Relaxed structures: P42/mnm MnF2(110) on R-3m SrCN2(01-12)

3 cells of MnF2(110) on 3 of SrCN2(01-12), with [1-10] along [20-2-1]; the film is strained by −0.4% and −2.4% in the plane and +1.5% along its normal. The learned potential PET-MAD placed the film on the substrate, for up to three pairs of terminations. DFT then relaxed up to 6 Å on each side of the interface, with the rest of the substrate held and the rest of the film rigid, and the same atoms of each slab alone.

The interface (18 C, 72 F, 36 Mn, 36 N and 18 Sr atoms), relaxed in r2SCAN+rVV10:
180
Lattice="3.9522 5.533 0 -7.9044 5.533 0 0 0 51.2" pbc="T T F"
N 0.002 2.302 6.754
N -3.95 7.835 6.754
N 0.002 7.835 6.754
C 0.003 1.136 7.107
C -3.95 6.669 7.107
C 0.003 6.669 7.107
Sr -1.973 3.843 7.151
Sr 1.979 3.843 7.151
Sr -1.973 9.376 7.151
N -3.949 5.491 7.49
N 0.003 5.491 7.49
N -3.949 11.024 7.49
N -1.977 3.756 9.714
N 1.975 3.756 9.714
N -1.977 9.289 9.714
C -1.977 2.625 10.19
Sr -3.952 5.396 10.151
Sr 0.001 5.396 10.151
C -5.929 8.158 10.19
C -1.977 8.158 10.19
Sr -3.952 10.929 10.151
N -1.977 1.496 10.67
N -5.929 7.029 10.67
N -1.977 7.029 10.67
N -3.952 5.188 12.783
N 0 5.188 12.783
N -3.952 10.721 12.783
C -3.952 4.065 13.292
C 0 4.065 13.292
Sr -5.928 6.832 13.292
Sr -1.976 6.832 13.292
Sr 1.976 6.832 13.292
C -3.952 9.598 13.292
N -3.952 2.942 13.8
N 0 2.942 13.8
N -3.952 8.475 13.8
N -5.928 6.599 15.901
N -1.976 6.599 15.901
N 1.976 6.599 15.901
Sr 0 2.71 16.41
C -5.928 5.476 16.41
C -1.976 5.476 16.41
C 1.976 5.476 16.41
Sr -3.952 8.243 16.41
Sr 0 8.243 16.41
N -5.928 4.354 16.918
N -1.976 4.354 16.918
N 1.976 4.354 16.918
N -0.065 2.511 19.028
N -3.965 7.974 18.974
N 0.068 8.035 18.993
C 0.017 1.349 19.421
Sr 1.981 4.116 19.524
Sr -1.993 4.208 19.523
C -4.01 6.853 19.474
C 0.035 6.913 19.491
Sr -1.967 9.54 19.557
N 0.086 0.198 19.852
N -4.037 5.741 19.999
N -0.001 5.797 20.006
N -5.909 7.835 21.853
C 2.052 3.497 22.125
N -1.891 8.229 22.072
N -2.07 4.326 22.182
N 2.104 4.718 22.244
Sr 0.032 0.829 22.379
Sr -3.866 6.392 22.534
Sr -0.074 6.102 22.604
C -1.98 9.255 22.73
C -2.02 3.28 22.804
N -1.978 2.185 23.402
N -6.006 4.806 23.351
F -4.432 8.001 24.349
F 0.299 4.405 24.372
F -2.018 6.269 24.423
F 0.741 1.718 25.046
Mn 1.923 3.488 25.308
F 3.13 5.21 25.299
Mn -1.403 1.717 25.405
Mn -6.58 5.225 25.375
F 0.412 6.97 25.637
Mn -4.025 3.427 25.742
F -4.447 5.433 25.659
F -2.016 3.665 25.931
Mn -0.752 5.267 25.89
Mn -3.352 7.182 25.875
F -2.093 8.795 25.88
F 0.732 4.266 26.973
F -4.849 8.14 26.967
F -2.027 6.26 27.145
F -1.348 1.587 27.57
F -6.64 5.373 27.559
F -4.035 3.427 27.776
Mn -0.058 0.688 28.981
F -1.468 4.211 29.047
Mn -5.367 4.408 29.046
F -4.132 6.06 29.045
F 0.085 6.389 29.048
Mn -2.65 2.525 29.052
Mn 0.626 4.372 29.065
F 2.708 4.566 29.122
Mn -4.708 8.07 29.062
F -2.621 8.27 29.054
F 1.12 2.349 29.155
Mn -2.025 6.247 29.169
F -1.376 1.617 30.424
F -4.011 3.461 30.424
F -6.646 5.306 30.424
F 0.6 4.383 31.173
F -2.035 6.228 31.173
F -4.67 8.072 31.173
Mn -1.376 1.617 32.534
F 0.716 1.78 32.534
Mn -4.011 3.461 32.534
Mn 1.917 3.461 32.534
F -1.919 3.624 32.534
F 3.119 5.143 32.534
Mn -6.646 5.306 32.534
Mn -0.717 5.306 32.534
F -4.553 5.468 32.534
F 0.484 6.987 32.534
Mn -3.352 7.15 32.534
F -2.151 8.832 32.534
F 0.6 4.383 33.896
F -2.035 6.228 33.896
F -4.67 8.072 33.896
F -1.376 1.617 34.645
F -4.011 3.461 34.645
F -6.646 5.306 34.645
Mn -0.059 0.695 36.006
F 1.143 2.376 36.006
Mn -2.693 2.539 36.006
F -1.492 4.221 36.006
Mn -5.328 4.383 36.006
Mn 0.6 4.383 36.006
F 2.692 4.546 36.006
F -4.127 6.065 36.006
Mn -2.035 6.228 36.006
F 0.058 6.39 36.006
Mn -4.67 8.072 36.006
F -2.577 8.235 36.006
F -1.376 1.617 37.368
F -4.011 3.461 37.368
F -6.646 5.306 37.368
F 0.6 4.383 38.117
F -2.035 6.228 38.117
F -4.67 8.072 38.117
Mn -1.376 1.617 39.478
F 0.716 1.78 39.478
Mn -4.011 3.461 39.478
Mn 1.917 3.461 39.478
F -1.919 3.624 39.478
F 3.119 5.143 39.478
Mn -6.646 5.306 39.478
Mn -0.717 5.306 39.478
F -4.553 5.468 39.478
F 0.484 6.987 39.478
Mn -3.352 7.15 39.478
F -2.151 8.832 39.478
F 0.6 4.383 40.84
F -2.035 6.228 40.84
F -4.67 8.072 40.84
F -1.376 1.617 41.589
F -4.011 3.461 41.589
F -6.646 5.306 41.589
Mn -0.059 0.695 42.95
F 1.143 2.376 42.95
Mn -2.693 2.539 42.95
F -1.492 4.221 42.95
Mn -5.328 4.383 42.95
Mn 0.6 4.383 42.95
F 2.692 4.546 42.95
F -4.127 6.065 42.95
Mn -2.035 6.228 42.95
F 0.058 6.39 42.95
Mn -4.67 8.072 42.95
F -2.577 8.235 42.95
F -1.376 1.617 44.312
F -4.011 3.461 44.312
F -6.646 5.306 44.312

The strained slab of P42/mnm MnF2(110) alone (72 F and 36 Mn atoms), relaxed in r2SCAN+rVV10:
108
Lattice="3.9522 5.533 0 -7.9044 5.533 0 0 0 33.6" pbc="T T F"
F 0.595 4.38 6.815
F -2.041 6.223 6.816
F -4.676 8.067 6.816
Mn 1.912 3.458 8.013
Mn -0.723 5.302 8.014
Mn -3.358 7.146 8.014
F 0.669 1.732 8.051
F -1.966 3.576 8.051
F 3.154 5.184 8.052
F -4.601 5.42 8.051
F 0.519 7.029 8.052
F -2.116 8.872 8.052
Mn -1.382 1.614 8.206
Mn -4.017 3.458 8.206
Mn -6.652 5.302 8.206
F 0.595 4.381 9.5
F -2.039 6.225 9.501
F -4.674 8.07 9.5
F -1.381 1.614 10.234
F -4.016 3.458 10.234
F -6.651 5.302 10.234
Mn -0.063 0.693 11.626
F 1.136 2.355 11.609
Mn -2.698 2.538 11.626
F -1.498 4.199 11.609
Mn -5.333 4.382 11.626
Mn 0.597 4.381 11.568
F 2.692 4.563 11.61
F -4.133 6.043 11.609
Mn -2.038 6.225 11.569
F 0.057 6.408 11.61
Mn -4.673 8.069 11.569
F -2.578 8.252 11.609
F -1.381 1.614 12.954
F -4.016 3.459 12.954
F -6.651 5.303 12.954
F 0.595 4.381 13.703
F -2.04 6.225 13.703
F -4.675 8.069 13.703
Mn -1.381 1.614 15.064
F 0.711 1.777 15.064
Mn -4.016 3.459 15.064
Mn 1.912 3.459 15.064
F -1.924 3.621 15.064
F 3.113 5.14 15.064
Mn -6.651 5.303 15.064
Mn -0.723 5.303 15.064
F -4.559 5.466 15.064
F 0.478 6.985 15.064
Mn -3.357 7.147 15.064
F -2.156 8.829 15.064
F 0.595 4.381 16.425
F -2.04 6.225 16.425
F -4.675 8.069 16.425
F -1.381 1.614 17.174
F -4.016 3.459 17.174
F -6.651 5.303 17.174
Mn -0.064 0.692 18.536
F 1.137 2.374 18.536
Mn -2.699 2.536 18.536
F -1.498 4.218 18.536
Mn -5.334 4.381 18.536
Mn 0.595 4.381 18.536
F 2.687 4.543 18.536
F -4.132 6.062 18.536
Mn -2.04 6.225 18.536
F 0.052 6.388 18.536
Mn -4.675 8.069 18.536
F -2.583 8.232 18.536
F -1.381 1.614 19.897
F -4.016 3.459 19.897
F -6.651 5.303 19.897
F 0.595 4.381 20.646
F -2.04 6.225 20.646
F -4.675 8.069 20.646
Mn -1.381 1.614 22.008
F 0.711 1.777 22.008
Mn -4.016 3.459 22.008
Mn 1.912 3.459 22.008
F -1.924 3.621 22.008
F 3.113 5.14 22.008
Mn -6.651 5.303 22.008
Mn -0.723 5.303 22.008
F -4.559 5.466 22.008
F 0.478 6.985 22.008
Mn -3.357 7.147 22.008
F -2.156 8.829 22.008
F 0.595 4.381 23.369
F -2.04 6.225 23.369
F -4.675 8.069 23.369
F -1.381 1.614 24.118
F -4.016 3.459 24.118
F -6.651 5.303 24.118
Mn -0.064 0.692 25.48
F 1.137 2.374 25.48
Mn -2.699 2.536 25.48
F -1.498 4.218 25.48
Mn -5.334 4.381 25.48
Mn 0.595 4.381 25.48
F 2.687 4.543 25.48
F -4.132 6.062 25.48
Mn -2.04 6.225 25.48
F 0.052 6.388 25.48
Mn -4.675 8.069 25.48
F -2.583 8.232 25.48
F -1.381 1.614 26.841
F -4.016 3.459 26.841
F -6.651 5.303 26.841
